Relaxed structures from a DFT study of Si(OEt)4 adsorbed on TiN(111), with a full layer of NH in the places of the next N

They can include metastable forms and reference structures, such as a clean host or a free molecule. Learned potentials proposed many of the starting structures, and made any amorphous part.

A slab (C8H39N76O23SiTi76), relaxed in r2SCAN+rVV10 with the first 76 atoms held:
223
Lattice="13.0203 0 0 -6.5102 11.2759 0 0 0 34" pbc="T T F"
O 1.713 0.198 5
O 6.853 0.791 5
O 11.992 1.385 5
O 4.112 1.978 5
O 9.251 2.572 5
O 1.371 3.165 5
O 6.51 3.759 5
O -1.371 4.352 5
O 3.769 4.946 5
O 8.909 5.539 5
O 1.028 6.133 5
O 6.168 6.726 5
O -1.713 7.319 5
O 3.426 7.913 5
O -4.454 8.506 5
O 0.685 9.1 5
O 5.825 9.693 5
O -2.056 10.287 5
O 3.084 10.88 5
Ti 3.426 0.396 5.95
Ti 8.566 0.989 5.95
Ti 0.685 1.583 5.95
Ti 5.825 2.176 5.95
Ti 10.964 2.769 5.95
Ti 3.084 3.363 5.95
Ti 8.223 3.957 5.95
Ti 0.343 4.55 5.95
Ti 5.482 5.143 5.95
Ti -2.398 5.737 5.95
Ti 2.741 6.33 5.95
Ti 7.881 6.924 5.95
Ti 0 7.517 5.95
Ti 5.14 8.111 5.95
Ti -2.741 8.704 5.95
Ti 2.398 9.298 5.95
Ti -5.482 9.891 5.95
Ti -0.343 10.485 5.95
Ti 4.797 11.078 5.95
N 0 0 7.17
N 5.14 0.594 7.17
N 10.279 1.187 7.17
N 2.398 1.78 7.17
N 7.538 2.374 7.17
N -0.343 2.967 7.17
N 4.797 3.561 7.17
N 9.937 4.154 7.17
N 2.056 4.748 7.17
N 7.195 5.341 7.17
N -0.685 5.935 7.17
N 4.454 6.528 7.17
N -3.426 7.122 7.17
N 1.713 7.715 7.17
N 6.853 8.309 7.17
N -1.028 8.902 7.17
N 4.112 9.495 7.17
N -3.769 10.089 7.17
N 1.371 10.682 7.17
Ti 1.713 0.198 8.389
Ti 6.853 0.791 8.389
Ti 11.992 1.385 8.389
Ti 4.112 1.978 8.389
Ti 9.251 2.572 8.389
Ti 1.371 3.165 8.389
Ti 6.51 3.759 8.389
Ti -1.371 4.352 8.389
Ti 3.769 4.946 8.389
Ti 8.909 5.539 8.389
Ti 1.028 6.133 8.389
Ti 6.168 6.726 8.389
Ti -1.713 7.319 8.389
Ti 3.426 7.913 8.389
Ti -4.454 8.506 8.389
Ti 0.685 9.1 8.389
Ti 5.825 9.693 8.389
Ti -2.056 10.287 8.389
Ti 3.084 10.88 8.389
N 3.427 0.395 9.61
N 8.567 0.99 9.61
N 0.686 1.583 9.61
N 5.826 2.177 9.61
N 10.965 2.769 9.609
N 3.083 3.363 9.61
N 8.224 3.957 9.61
N 0.344 4.549 9.609
N 5.483 5.144 9.61
N -2.398 5.737 9.609
N 2.742 6.33 9.609
N 7.881 6.924 9.61
N 0.001 7.518 9.608
N 5.14 8.111 9.61
N -2.741 8.705 9.61
N 2.4 9.299 9.609
N -5.481 9.891 9.61
N -0.342 10.486 9.61
N 4.798 11.078 9.609
Ti 0.002 0 10.83
Ti 5.142 0.596 10.833
Ti 10.281 1.186 10.833
Ti 2.401 1.778 10.831
Ti 7.541 2.376 10.834
Ti -0.34 2.969 10.831
Ti 4.797 3.56 10.828
Ti 9.937 4.153 10.83
Ti 2.057 4.749 10.835
Ti 7.197 5.341 10.833
Ti -0.68 5.934 10.826
Ti 4.455 6.529 10.83
Ti -3.426 7.125 10.83
Ti 1.718 7.717 10.83
Ti 6.854 8.308 10.833
Ti -1.027 8.904 10.829
Ti 4.114 9.497 10.833
Ti -3.767 10.088 10.838
Ti 1.373 10.684 10.83
N 11.993 1.384 12.05
N 4.112 1.979 12.05
N -1.366 4.351 12.047
N 3.77 4.946 12.049
N 8.906 5.538 12.049
N -1.714 7.323 12.042
N 0.687 9.103 12.046
N 1.713 0.199 12.051
N 6.854 0.791 12.051
N 9.251 2.574 12.054
N 1.369 3.166 12.052
N 6.513 3.759 12.052
N 1.029 6.13 12.05
N 6.169 6.727 12.051
N 3.426 7.912 12.051
N -4.452 8.504 12.056
N 5.825 9.694 12.05
N -2.055 10.285 12.055
N 3.084 10.881 12.052
Ti 3.428 0.396 13.283
Ti 8.567 0.988 13.283
Ti 0.687 1.582 13.281
Ti 5.827 2.181 13.28
Ti 10.962 2.769 13.28
Ti 3.086 3.361 13.278
Ti 8.231 3.958 13.302
Ti 0.339 4.553 13.302
Ti 5.481 5.144 13.275
Ti -2.395 5.736 13.256
Ti 2.74 6.334 13.286
Ti 7.886 6.929 13.292
Ti 0.003 7.512 13.264
Ti 5.138 8.11 13.281
Ti -2.739 8.702 13.302
Ti 2.398 9.299 13.283
Ti -5.483 9.893 13.279
Ti -0.343 10.485 13.284
Ti 4.798 11.078 13.286
N 9.941 4.156 14.35
N -0.691 5.937 14.348
N -1.022 8.895 14.347
N 0.001 0 14.357
N 5.141 0.595 14.354
N 10.281 1.185 14.354
N 2.4 1.78 14.355
N 7.537 2.374 14.358
N -0.345 2.966 14.358
N 4.797 3.562 14.354
N 2.058 4.746 14.351
N 7.195 5.343 14.354
N 4.455 6.526 14.357
N -3.42 7.118 14.354
N 1.71 7.716 14.353
N 6.85 8.309 14.356
N 4.113 9.495 14.355
N -3.769 10.092 14.356
N 1.369 10.68 14.358
H 5.139 0.628 15.367
H 10.281 1.198 15.369
H 2.401 1.778 15.37
H 7.544 2.356 15.373
H -0.373 2.92 15.371
H 4.801 3.561 15.369
H 10.056 4.244 15.355
H 2.102 4.731 15.362
H 7.137 5.348 15.365
H -0.749 6.03 15.357
H 4.46 6.529 15.371
H -3.359 6.977 15.358
H 1.67 7.733 15.366
H 6.827 8.342 15.369
H -0.932 8.868 15.355
H 4.109 9.492 15.369
H -3.79 10.095 15.37
H 1.375 10.681 15.373
H -6.509 11.274 15.371
H 0.21 4.654 16.655
H 7.89 6.947 16.756
H -2.487 8.528 16.754
H 8.463 4.503 16.862
H 2.13 6.207 17.033
H -0.921 10.442 17.049
O -2.905 5.578 17.34
H -0.126 8.934 17.535
C 0.381 5.11 17.637
H 2.47 4.604 17.707
C 8.769 5.197 17.651
O -0.423 6.292 17.738
C 7.841 6.394 17.698
C 1.835 5.489 17.802
H 6.809 6.064 17.847
C -2.268 8.917 17.757
C -0.931 9.629 17.781
H -3.077 9.604 18.023
H 0.08 4.39 18.406
Si -1.91 6.313 18.399
H 8.108 7.068 18.513
H 8.759 4.657 18.603
O -2.296 7.857 18.716
H 2.009 5.938 18.781
H -0.739 10.046 18.771
O -2.023 5.503 19.802
H 0.15 7.035 20.479
H 0.378 5.361 21.014
C -1.668 6.038 21.078
C -0.179 6.282 21.198
H -2.223 6.966 21.246
H -1.999 5.306 21.818
H 0.065 6.638 22.201

A slab (C8H39N76O23SiTi76), relaxed in r2SCAN+rVV10 with the first 76 atoms held:
223
Lattice="13.0203 0 0 -6.5102 11.2759 0 0 0 34" pbc="T T F"
O 1.713 0.198 5
O 6.853 0.791 5
O 11.992 1.385 5
O 4.112 1.978 5
O 9.251 2.572 5
O 1.371 3.165 5
O 6.51 3.759 5
O -1.371 4.352 5
O 3.769 4.946 5
O 8.909 5.539 5
O 1.028 6.133 5
O 6.168 6.726 5
O -1.713 7.319 5
O 3.426 7.913 5
O -4.454 8.506 5
O 0.685 9.1 5
O 5.825 9.693 5
O -2.056 10.287 5
O 3.084 10.88 5
Ti 3.426 0.396 5.95
Ti 8.566 0.989 5.95
Ti 0.685 1.583 5.95
Ti 5.825 2.176 5.95
Ti 10.964 2.769 5.95
Ti 3.084 3.363 5.95
Ti 8.223 3.957 5.95
Ti 0.343 4.55 5.95
Ti 5.482 5.143 5.95
Ti -2.398 5.737 5.95
Ti 2.741 6.33 5.95
Ti 7.881 6.924 5.95
Ti 0 7.517 5.95
Ti 5.14 8.111 5.95
Ti -2.741 8.704 5.95
Ti 2.398 9.298 5.95
Ti -5.482 9.891 5.95
Ti -0.343 10.485 5.95
Ti 4.797 11.078 5.95
N 0 0 7.17
N 5.14 0.594 7.17
N 10.279 1.187 7.17
N 2.398 1.78 7.17
N 7.538 2.374 7.17
N -0.343 2.967 7.17
N 4.797 3.561 7.17
N 9.937 4.154 7.17
N 2.056 4.748 7.17
N 7.195 5.341 7.17
N -0.685 5.935 7.17
N 4.454 6.528 7.17
N -3.426 7.122 7.17
N 1.713 7.715 7.17
N 6.853 8.309 7.17
N -1.028 8.902 7.17
N 4.112 9.495 7.17
N -3.769 10.089 7.17
N 1.371 10.682 7.17
Ti 1.713 0.198 8.389
Ti 6.853 0.791 8.389
Ti 11.992 1.385 8.389
Ti 4.112 1.978 8.389
Ti 9.251 2.572 8.389
Ti 1.371 3.165 8.389
Ti 6.51 3.759 8.389
Ti -1.371 4.352 8.389
Ti 3.769 4.946 8.389
Ti 8.909 5.539 8.389
Ti 1.028 6.133 8.389
Ti 6.168 6.726 8.389
Ti -1.713 7.319 8.389
Ti 3.426 7.913 8.389
Ti -4.454 8.506 8.389
Ti 0.685 9.1 8.389
Ti 5.825 9.693 8.389
Ti -2.056 10.287 8.389
Ti 3.084 10.88 8.389
N 3.425 0.396 9.608
N 8.568 0.991 9.609
N 0.685 1.583 9.61
N 5.826 2.178 9.609
N 10.964 2.77 9.611
N 3.084 3.363 9.609
N 8.225 3.957 9.611
N 0.344 4.551 9.61
N 5.483 5.144 9.61
N -2.398 5.737 9.611
N 2.742 6.33 9.61
N 7.882 6.924 9.611
N 0.001 7.516 9.608
N 5.141 8.111 9.609
N -2.742 8.704 9.609
N 2.401 9.297 9.608
N -5.482 9.891 9.61
N -0.342 10.485 9.607
N 4.798 11.079 9.61
Ti 0.002 0 10.831
Ti 5.139 0.596 10.823
Ti 10.281 1.187 10.838
Ti 2.401 1.782 10.836
Ti 7.541 2.374 10.835
Ti -0.341 2.97 10.83
Ti 4.798 3.561 10.832
Ti 9.937 4.155 10.835
Ti 2.059 4.749 10.832
Ti 7.199 5.342 10.832
Ti -0.683 5.935 10.836
Ti 4.458 6.528 10.831
Ti -3.424 7.124 10.834
Ti 1.716 7.714 10.828
Ti 6.852 8.309 10.834
Ti -1.027 8.897 10.825
Ti 4.114 9.495 10.832
Ti -3.768 10.088 10.831
Ti 1.376 10.683 10.822
N 6.856 0.793 12.041
N 11.994 1.385 12.05
N 3.428 7.912 12.049
N 0.689 9.096 12.038
N -2.06 10.285 12.041
N 1.714 0.195 12.051
N 4.112 1.978 12.052
N 9.249 2.571 12.059
N 1.37 3.168 12.051
N 6.512 3.758 12.052
N -1.37 4.351 12.051
N 3.768 4.947 12.051
N 8.907 5.535 12.053
N 1.029 6.135 12.053
N 6.169 6.726 12.051
N -1.712 7.322 12.055
N -4.451 8.507 12.054
N 5.828 9.694 12.052
N 3.083 10.881 12.051
Ti -0.339 10.489 13.241
Ti 3.428 0.398 13.284
Ti 8.567 0.985 13.299
Ti 0.681 1.583 13.277
Ti 5.816 2.173 13.281
Ti 10.965 2.771 13.282
Ti 3.084 3.366 13.286
Ti 8.221 3.948 13.303
Ti 0.344 4.547 13.284
Ti 5.483 5.147 13.276
Ti -2.397 5.738 13.276
Ti 2.74 6.335 13.284
Ti 7.881 6.922 13.28
Ti 0.001 7.52 13.292
Ti 5.143 8.111 13.284
Ti -2.732 8.704 13.297
Ti 2.401 9.304 13.274
Ti -5.474 9.892 13.289
Ti 4.802 11.074 13.28
N 5.146 0.587 14.338
N 2.397 1.781 14.348
N -1.022 8.911 14.341
N 1.364 10.679 14.344
N 0.001 0.001 14.358
N 10.284 1.184 14.352
N 7.531 2.368 14.359
N -0.342 2.966 14.359
N 4.797 3.562 14.354
N 9.94 4.156 14.358
N 2.057 4.747 14.359
N 7.194 5.341 14.359
N -0.685 5.933 14.355
N 4.455 6.529 14.355
N -3.427 7.119 14.354
N 1.713 7.722 14.357
N 6.855 8.307 14.356
N 4.113 9.495 14.354
N -3.761 10.092 14.364
H 5.174 0.46 15.344
H -0.904 9.048 15.339
H 10.327 1.186 15.364
H 2.358 1.792 15.359
H 7.414 2.269 15.363
H -0.34 2.964 15.373
H 4.836 3.609 15.366
H 9.972 4.19 15.372
H 2.061 4.76 15.373
H 7.19 5.34 15.374
H -0.695 5.928 15.37
H 4.46 6.53 15.37
H -3.452 7.091 15.368
H 1.746 7.772 15.37
H 6.862 8.305 15.37
H 4.106 9.485 15.368
H -3.713 10.096 15.378
H 1.269 10.602 15.351
H 6.508 11.271 15.372
H 4.29 1.847 16.584
H 8.999 2.634 16.68
H -2.158 8.145 16.814
H 9.068 0.154 16.924
H 0.256 7.528 17.054
H 2.167 0.665 17.205
O 0.098 9.534 17.279
O 7.198 0.831 17.472
O 4.694 0.093 17.582
C 4.144 1.415 17.58
C 8.614 0.78 17.701
C 9.181 2.179 17.656
H 10.261 2.151 17.823
H 2.211 2.318 17.845
C -1.715 7.978 17.798
C -0.221 8.221 17.753
C 2.672 1.33 17.91
Si -0.309 10.931 17.992
H -1.914 6.945 18.096
H 4.672 2.05 18.301
H 8.728 2.805 18.427
H -2.2 8.643 18.516
H 8.812 0.313 18.673
H 0.228 8.082 18.741
H 2.516 0.939 18.918
O -0.178 10.665 19.598
H 6.593 2.088 19.925
H 4.711 0.464 20.305
C 5.74 0.217 20.594
C 6.547 1.478 20.83
H 7.567 1.227 21.124
H -0.821 10.896 21.507
H 6.095 2.076 21.624

A slab (C8H39N76O23SiTi76), relaxed in r2SCAN+rVV10 with the first 76 atoms held:
223
Lattice="13.0203 0 0 -6.5102 11.2759 0 0 0 34" pbc="T T F"
O 1.713 0.198 5
O 6.853 0.791 5
O 11.992 1.385 5
O 4.112 1.978 5
O 9.251 2.572 5
O 1.371 3.165 5
O 6.51 3.759 5
O -1.371 4.352 5
O 3.769 4.946 5
O 8.909 5.539 5
O 1.028 6.133 5
O 6.168 6.726 5
O -1.713 7.319 5
O 3.426 7.913 5
O -4.454 8.506 5
O 0.685 9.1 5
O 5.825 9.693 5
O -2.056 10.287 5
O 3.084 10.88 5
Ti 3.426 0.396 5.95
Ti 8.566 0.989 5.95
Ti 0.685 1.583 5.95
Ti 5.825 2.176 5.95
Ti 10.964 2.769 5.95
Ti 3.084 3.363 5.95
Ti 8.223 3.957 5.95
Ti 0.343 4.55 5.95
Ti 5.482 5.143 5.95
Ti -2.398 5.737 5.95
Ti 2.741 6.33 5.95
Ti 7.881 6.924 5.95
Ti 0 7.517 5.95
Ti 5.14 8.111 5.95
Ti -2.741 8.704 5.95
Ti 2.398 9.298 5.95
Ti -5.482 9.891 5.95
Ti -0.343 10.485 5.95
Ti 4.797 11.078 5.95
N 0 0 7.17
N 5.14 0.594 7.17
N 10.279 1.187 7.17
N 2.398 1.78 7.17
N 7.538 2.374 7.17
N -0.343 2.967 7.17
N 4.797 3.561 7.17
N 9.937 4.154 7.17
N 2.056 4.748 7.17
N 7.195 5.341 7.17
N -0.685 5.935 7.17
N 4.454 6.528 7.17
N -3.426 7.122 7.17
N 1.713 7.715 7.17
N 6.853 8.309 7.17
N -1.028 8.902 7.17
N 4.112 9.495 7.17
N -3.769 10.089 7.17
N 1.371 10.682 7.17
Ti 1.713 0.198 8.389
Ti 6.853 0.791 8.389
Ti 11.992 1.385 8.389
Ti 4.112 1.978 8.389
Ti 9.251 2.572 8.389
Ti 1.371 3.165 8.389
Ti 6.51 3.759 8.389
Ti -1.371 4.352 8.389
Ti 3.769 4.946 8.389
Ti 8.909 5.539 8.389
Ti 1.028 6.133 8.389
Ti 6.168 6.726 8.389
Ti -1.713 7.319 8.389
Ti 3.426 7.913 8.389
Ti -4.454 8.506 8.389
Ti 0.685 9.1 8.389
Ti 5.825 9.693 8.389
Ti -2.056 10.287 8.389
Ti 3.084 10.88 8.389
N 3.427 0.398 9.609
N 8.567 0.99 9.61
N 0.687 1.583 9.61
N 5.826 2.178 9.61
N 10.966 2.77 9.611
N 3.085 3.363 9.611
N 8.225 3.956 9.61
N 0.343 4.55 9.611
N 5.482 5.144 9.61
N -2.397 5.735 9.609
N 2.741 6.331 9.61
N 7.881 6.923 9.608
N 0.001 7.517 9.61
N 5.139 8.111 9.609
N -2.739 8.704 9.607
N 2.399 9.298 9.61
N -5.482 9.893 9.608
N -0.342 10.486 9.609
N 4.798 11.078 9.61
Ti 0.002 0.001 10.836
Ti 5.141 0.595 10.831
Ti 10.282 1.187 10.833
Ti 2.401 1.782 10.836
Ti 7.54 2.374 10.834
Ti -0.338 2.964 10.833
Ti 4.8 3.564 10.832
Ti 9.939 4.156 10.833
Ti 2.058 4.749 10.831
Ti 7.197 5.34 10.832
Ti -0.683 5.936 10.835
Ti 4.455 6.529 10.834
Ti -3.422 7.12 10.825
Ti 1.713 7.715 10.833
Ti 6.852 8.309 10.823
Ti -1.022 8.903 10.829
Ti 4.112 9.494 10.831
Ti -3.766 10.092 10.823
Ti 1.373 10.684 10.832
N 6.166 6.727 12.049
N -1.71 7.316 12.049
N -4.455 8.508 12.033
N 5.825 9.69 12.049
N -2.055 10.291 12.044
N 1.717 0.199 12.053
N 6.854 0.792 12.051
N 11.996 1.385 12.055
N 4.113 1.977 12.053
N 9.251 2.572 12.051
N 1.37 3.164 12.053
N 6.51 3.759 12.054
N -1.371 4.354 12.052
N 3.77 4.946 12.052
N 8.913 5.537 12.051
N 1.028 6.134 12.052
N 3.429 7.914 12.053
N 0.687 9.099 12.051
N 3.085 10.88 12.05
Ti 3.425 0.389 13.295
Ti 8.567 0.99 13.286
Ti 0.683 1.58 13.301
Ti 5.824 2.175 13.283
Ti 10.966 2.768 13.277
Ti 3.084 3.366 13.279
Ti 8.223 3.957 13.287
Ti 0.344 4.551 13.278
Ti 5.485 5.143 13.289
Ti -2.405 5.743 13.302
Ti 2.741 6.333 13.28
Ti 7.882 6.921 13.262
Ti -0.001 7.521 13.292
Ti 5.149 8.115 13.295
Ti -2.735 8.704 13.254
Ti 2.401 9.299 13.28
Ti -5.474 9.889 13.272
Ti -0.338 10.487 13.277
Ti 4.8 11.081 13.281
N -3.431 7.128 14.337
N 6.866 8.31 14.348
N -1.03 8.905 14.349
N -3.766 10.079 14.345
N 5.14 0.59 14.359
N 10.279 1.187 14.354
N 2.401 1.782 14.357
N 7.539 2.373 14.357
N -0.343 2.971 14.358
N 4.796 3.561 14.358
N 9.938 4.152 14.358
N 2.057 4.749 14.355
N 7.196 5.344 14.354
N -0.685 5.934 14.361
N 4.456 6.53 14.353
N 1.715 7.715 14.358
N 4.115 9.497 14.359
N 1.372 10.682 14.355
N 6.511 11.271 14.351
H -3.489 7.29 15.337
H 5.155 0.581 15.373
H 10.294 1.18 15.369
H 2.416 1.817 15.37
H 7.54 2.376 15.371
H -0.357 2.999 15.372
H 4.801 3.552 15.373
H 9.949 4.111 15.371
H 2.058 4.747 15.37
H 7.229 5.398 15.367
H -0.673 5.909 15.375
H 4.424 6.516 15.365
H 1.714 7.721 15.372
H 6.966 8.267 15.356
H -1.079 8.961 15.36
H 4.091 9.539 15.372
H -3.743 9.961 15.353
H 1.367 10.68 15.369
H 6.546 11.12 15.354
H 5.379 8.244 16.698
H 0.484 1.375 16.752
H 9.624 5.754 16.847
H 2.688 0.218 16.92
H -1.599 7.497 16.947
H 5.36 5.778 17.155
O -3.378 8.41 17.268
O -5.313 10.198 17.512
O 7.111 7.657 17.646
C 1.945 0.128 17.72
C 1.005 1.311 17.709
C -2.394 7.461 17.697
C 5.693 7.835 17.665
C -2.956 6.058 17.799
H 1.568 2.237 17.853
C 5.04 6.495 17.913
H 3.952 6.588 17.866
Si -4.771 8.751 18.021
H -2.157 5.356 18.05
H 5.409 8.558 18.44
H 0.267 1.227 18.508
H 9.297 5.996 18.572
H 2.481 0.069 18.675
H -1.983 7.788 18.657
H 5.314 6.101 18.894
O -4.43 8.739 19.618
H 6.376 10.284 20.017
H 6.884 7.847 20.376
C 7.61 8.625 20.644
C 6.912 9.944 20.905
H -5.382 10.71 21.179
H 8.135 8.287 21.541
H 6.195 9.84 21.721

The free adsorbate (C8H20O4Si), relaxed in r2SCAN+rVV10:
33
C8H20O4Si
Si -0.368 -0.253 -0.003
C 3.277 -1.141 -1.244
C 1.838 -1.468 -0.923
O 1.158 -0.263 -0.568
H 3.771 -0.697 -0.378
H 3.331 -0.432 -2.071
H 3.819 -2.045 -1.526
H 1.782 -2.179 -0.09
H 1.338 -1.923 -1.784
C -3.574 -0.363 -1.106
C -2.607 -1.502 -0.857
O -1.254 -1.097 -1.069
H -4.603 -0.711 -0.994
H -3.406 0.45 -0.398
H -3.45 0.028 -2.117
H -2.717 -1.89 0.161
H -2.794 -2.324 -1.551
C 1.332 -0.475 2.894
C -0.165 -0.379 2.688
O -0.565 -0.959 1.446
H 1.658 -1.515 2.847
H 1.866 0.088 2.126
H 1.606 -0.071 3.87
H -0.697 -0.928 3.469
H -0.494 0.665 2.725
C 0.611 3.122 -0.585
C -0.611 2.277 -0.863
O -0.795 1.305 0.169
H 1.507 2.5 -0.579
H 0.725 3.891 -1.352
H 0.52 3.613 0.385
H -1.514 2.893 -0.885
H -0.523 1.783 -1.838

A slab (C8H39N76O23SiTi76), relaxed in rev-vdW-DF2 with the first 76 atoms held:
223
Lattice="13.0385 0 0 -6.5193 11.2917 0 0 0 34.0476" pbc="T T F"
O 1.715 0.198 5.007
O 6.863 0.792 5.007
O 12.009 1.387 5.007
O 4.118 1.981 5.007
O 9.264 2.576 5.007
O 1.373 3.169 5.007
O 6.519 3.764 5.007
O -1.373 4.358 5.007
O 3.774 4.953 5.007
O 8.921 5.547 5.007
O 1.029 6.142 5.007
O 6.177 6.735 5.007
O -1.715 7.329 5.007
O 3.431 7.924 5.007
O -4.46 8.518 5.007
O 0.686 9.113 5.007
O 5.833 9.707 5.007
O -2.059 10.301 5.007
O 3.088 10.895 5.007
Ti 3.431 0.397 5.958
Ti 8.578 0.99 5.958
Ti 0.686 1.585 5.958
Ti 5.833 2.179 5.958
Ti 10.979 2.773 5.958
Ti 3.088 3.368 5.958
Ti 8.234 3.962 5.958
Ti 0.344 4.556 5.958
Ti 5.49 5.15 5.958
Ti -2.401 5.745 5.958
Ti 2.745 6.339 5.958
Ti 7.892 6.934 5.958
Ti 0 7.527 5.958
Ti 5.147 8.122 5.958
Ti -2.745 8.716 5.958
Ti 2.401 9.311 5.958
Ti -5.49 9.905 5.958
Ti -0.344 10.5 5.958
Ti 4.804 11.094 5.958
N 0 0 7.18
N 5.147 0.595 7.18
N 10.293 1.189 7.18
N 2.401 1.782 7.18
N 7.549 2.377 7.18
N -0.344 2.971 7.18
N 4.804 3.566 7.18
N 9.951 4.16 7.18
N 2.059 4.755 7.18
N 7.205 5.348 7.18
N -0.686 5.943 7.18
N 4.46 6.537 7.18
N -3.431 7.132 7.18
N 1.715 7.726 7.18
N 6.863 8.321 7.18
N -1.029 8.915 7.18
N 4.118 9.508 7.18
N -3.774 10.103 7.18
N 1.373 10.697 7.18
Ti 1.715 0.198 8.401
Ti 6.863 0.792 8.401
Ti 12.009 1.387 8.401
Ti 4.118 1.981 8.401
Ti 9.264 2.576 8.401
Ti 1.373 3.169 8.401
Ti 6.519 3.764 8.401
Ti -1.373 4.358 8.401
Ti 3.774 4.953 8.401
Ti 8.921 5.547 8.401
Ti 1.029 6.142 8.401
Ti 6.177 6.735 8.401
Ti -1.715 7.329 8.401
Ti 3.431 7.924 8.401
Ti -4.46 8.518 8.401
Ti 0.686 9.113 8.401
Ti 5.833 9.707 8.401
Ti -2.059 10.301 8.401
Ti 3.088 10.895 8.401
N 3.432 0.396 9.623
N 8.579 0.992 9.623
N 0.686 1.585 9.624
N 5.834 2.179 9.623
N 10.98 2.773 9.623
N 3.088 3.368 9.623
N 8.235 3.962 9.623
N 0.344 4.556 9.622
N 5.49 5.151 9.623
N -2.402 5.745 9.622
N 2.745 6.339 9.622
N 7.892 6.934 9.623
N 0.001 7.529 9.622
N 5.147 8.123 9.623
N -2.745 8.718 9.623
N 2.403 9.312 9.622
N -5.489 9.905 9.623
N -0.343 10.5 9.623
N 4.804 11.094 9.623
Ti 0.002 0 10.846
Ti 5.149 0.597 10.849
Ti 10.295 1.189 10.849
Ti 2.404 1.781 10.847
Ti 7.551 2.379 10.85
Ti -0.341 2.973 10.848
Ti 4.803 3.565 10.844
Ti 9.951 4.159 10.846
Ti 7.206 5.348 10.848
Ti -0.682 5.943 10.844
Ti 4.461 6.538 10.847
Ti -3.432 7.135 10.846
Ti 1.72 7.728 10.845
Ti 6.862 8.32 10.849
Ti -1.029 8.917 10.846
Ti 4.119 9.511 10.849
Ti 1.374 10.699 10.846
Ti 2.059 4.755 10.851
Ti -3.773 10.103 10.853
N 1.715 0.199 12.067
N 6.864 0.792 12.066
N 12.009 1.387 12.066
N 4.118 1.981 12.066
N 9.264 2.577 12.069
N 1.371 3.171 12.068
N 6.521 3.764 12.066
N -1.369 4.357 12.064
N 3.775 4.953 12.065
N 8.918 5.546 12.063
N 1.03 6.139 12.066
N 6.177 6.737 12.066
N -1.717 7.334 12.06
N 3.431 7.924 12.067
N -4.458 8.517 12.072
N 0.688 9.116 12.062
N 5.833 9.708 12.066
N -2.058 10.299 12.071
N 3.088 10.896 12.067
Ti 3.434 0.397 13.298
Ti 8.579 0.99 13.297
Ti 0.688 1.584 13.296
Ti 5.835 2.184 13.294
Ti 10.977 2.775 13.298
Ti 3.09 3.366 13.293
Ti 8.242 3.964 13.312
Ti 0.339 4.559 13.316
Ti 5.488 5.152 13.29
Ti -2.399 5.744 13.273
Ti 2.743 6.342 13.301
Ti 7.895 6.938 13.304
Ti 0.004 7.524 13.28
Ti 5.145 8.122 13.297
Ti -2.743 8.714 13.319
Ti 2.402 9.313 13.297
Ti -5.491 9.906 13.294
Ti -0.343 10.501 13.298
Ti 4.805 11.094 13.301
N 0.001 0 14.383
N 5.149 0.597 14.379
N 10.295 1.187 14.381
N 2.404 1.783 14.382
N 7.547 2.378 14.383
N -0.345 2.971 14.384
N 4.804 3.567 14.38
N 9.953 4.163 14.376
N 2.06 4.753 14.377
N 7.206 5.349 14.376
N -0.691 5.946 14.373
N 4.461 6.535 14.382
N -3.427 7.128 14.381
N 1.713 7.728 14.378
N 6.86 8.321 14.381
N -1.023 8.908 14.375
N 4.118 9.508 14.381
N -3.775 10.106 14.382
N 1.371 10.695 14.384
H 5.15 0.627 15.402
H 10.295 1.198 15.405
H 2.404 1.78 15.406
H 7.554 2.359 15.407
H -0.367 2.928 15.407
H 4.806 3.564 15.404
H 10.042 4.252 15.393
H 2.1 4.738 15.397
H 7.155 5.345 15.396
H -0.746 6.042 15.392
H 4.465 6.538 15.406
H -3.396 6.99 15.396
H 1.684 7.748 15.401
H 6.845 8.35 15.404
H -0.935 8.884 15.393
H 4.115 9.507 15.405
H -3.802 10.116 15.405
H 1.38 10.697 15.408
H -6.518 11.29 15.407
H 0.106 4.636 16.774
H -2.549 8.542 16.773
H 7.722 6.858 16.899
H 8.367 4.41 16.981
H 2.014 6.243 17.104
H -1.088 10.539 17.174
O -3.035 5.533 17.445
C 0.277 5.127 17.748
H -0.245 9.047 17.676
H 2.382 4.646 17.811
C 8.666 5.115 17.774
O -0.546 6.307 17.819
C 7.7 6.288 17.841
C -2.406 8.942 17.793
C 1.731 5.531 17.894
C -1.098 9.707 17.895
H 6.673 5.921 17.998
H -3.261 9.605 18.008
H -0.012 4.419 18.545
Si -2.044 6.324 18.486
H 8.682 4.566 18.731
H 7.955 6.968 18.666
O -2.456 7.881 18.76
H 1.911 6.003 18.87
H -0.97 10.118 18.907
O -2.145 5.549 19.924
H 0.082 7.024 20.627
H 0.211 5.355 21.248
C -1.813 6.129 21.194
H -2.335 7.095 21.3
C -0.315 6.313 21.367
H -2.209 5.441 21.956
H -0.097 6.706 22.371
